Relaxed structures from a DFT study of these cases:
- the reaction Mg* + Cl* + HNMe2(g) → Mg(NMe2)* + HCl(g) at a top Mg atom (originally bonded to 5 Cl) on MgCl2(10-14)
- the reaction Mg(NMe2)* + Cl* → Mg vacancy + MgCl(NMe2)(g) at a top Mg atom (originally bonded to 5 Cl) on MgCl2(10-14)
- the reaction Mg* + 2 Cl* → Mg vacancy + MgCl2(g) at a top Mg atom (originally bonded to 5 Cl) on MgCl2(10-14)
- the reaction Mg* + 2 Cl* + HNMe2(g) → Mg vacancy + MgCl(NMe2)(g) + HCl(g) at a top Mg atom (originally bonded to 5 Cl) on MgCl2(10-14)
- the etch reaction MgCl2(s) + HNMe2(g) → MgCl(NMe2)(g) + HCl(g) of bulk MgCl2 (R-3m)
- a top Mg atom (originally bonded to 5 Cl) carrying 1 NMe2 (the surface has 1 Cl fewer) on MgCl2(10-14)

They can include metastable forms and reference structures, such as a clean host or a free molecule. Learned potentials proposed many of the starting structures, and made any amorphous part.

A slab (C2Cl47H6Mg24N), relaxed in r2SCAN+rVV10 with the first 18 atoms held:
80
Lattice="13.0282 0 0 -5.1109 11.9838 0 0 0 27.5" pbc="T T F"
Cl 9.892 1.832 6.002
Cl 6.869 3.83 6.003
Cl 3.846 5.826 6.003
Cl 0.823 7.823 6.002
Cl -2.2 9.82 6
Cl 7.805 11.818 6
Cl 5.068 1.102 6.438
Cl 2.045 3.099 6.439
Cl -0.978 5.096 6.438
Cl 9.027 7.093 6.437
Cl 6.004 9.091 6.437
Cl 2.981 11.088 6.437
Mg 7.574 1.609 6.532
Mg 4.551 3.606 6.533
Mg 1.528 5.603 6.533
Mg -1.496 7.6 6.531
Mg 8.51 9.597 6.531
Mg 5.486 11.595 6.531
Mg 4.953 0.93 8.916
Mg 1.934 2.932 8.925
Mg -1.078 4.935 8.917
Mg 8.918 6.939 8.916
Mg 5.893 8.923 8.924
Mg 2.868 10.915 8.915
Cl 2.497 0.509 8.976
Cl 7.427 1.385 8.963
Cl -0.521 2.512 8.997
Cl 4.412 3.382 8.962
Cl 9.498 4.52 8.998
Cl 1.397 5.385 8.953
Cl 6.47 6.501 8.996
Cl -1.634 7.392 8.95
Cl 3.444 8.491 8.976
Cl 8.361 9.392 8.952
Cl 0.412 10.487 8.955
Cl 5.336 11.379 8.96
Cl 4.886 0.816 11.428
Cl 1.888 2.841 11.442
Cl -1.097 4.876 11.421
Cl 8.87 6.899 11.42
Cl 0.914 7.923 11.442
Cl 5.828 8.845 11.441
Cl -2.144 9.943 11.442
Cl 2.789 10.809 11.428
Mg 2.426 0.417 11.497
Mg -0.577 2.448 11.526
Mg 9.477 4.489 11.517
Cl 3.967 5.943 11.489
Mg 6.433 6.424 11.526
Mg 3.387 8.39 11.497
Mg 0.331 10.364 11.459
Cl 7.865 11.975 11.489
Cl 9.969 2.027 11.559
Cl 7.019 3.975 11.558
H 7.001 0.743 13.409
Mg 3.861 5.732 13.917
Mg 0.765 7.693 13.865
Mg -2.3 9.717 13.866
Cl 0.219 10.194 13.944
Mg 7.711 11.796 13.918
Cl 2.345 0.248 13.981
Mg 9.832 1.977 14.014
Cl -0.626 2.323 14.01
Mg 7.025 3.832 14.014
Cl 9.503 4.528 13.966
Cl 6.338 6.33 14.01
Cl 3.264 8.249 13.981
Cl 1.526 5.492 14.415
Cl -1.56 7.505 14.41
Cl 8.406 9.554 14.416
C 7.099 0.892 14.486
Cl 4.658 3.551 14.5
Cl 5.391 11.673 14.5
N 7.893 2.095 14.756
H 6.086 0.964 14.905
H 2.452 11.973 14.906
C 7.994 2.252 16.219
H 8.58 3.142 16.476
H 8.474 1.384 16.694
H 7.004 2.354 16.69

A molecule (C2ClH6MgN), relaxed in r2SCAN+rVV10:
11
C2ClH6MgN
Mg 0.441 -0.487 -1.967
Cl 0.912 -0.993 -4.039
N 0.039 -0.047 -0.179
C 0.306 1.237 0.433
C -0.578 -0.939 0.778
H 0.773 1.93 -0.274
H 0.983 1.151 1.298
H -0.615 1.72 0.8
H -0.788 -1.918 0.337
H 0.062 -1.111 1.658
H -1.535 -0.543 1.157
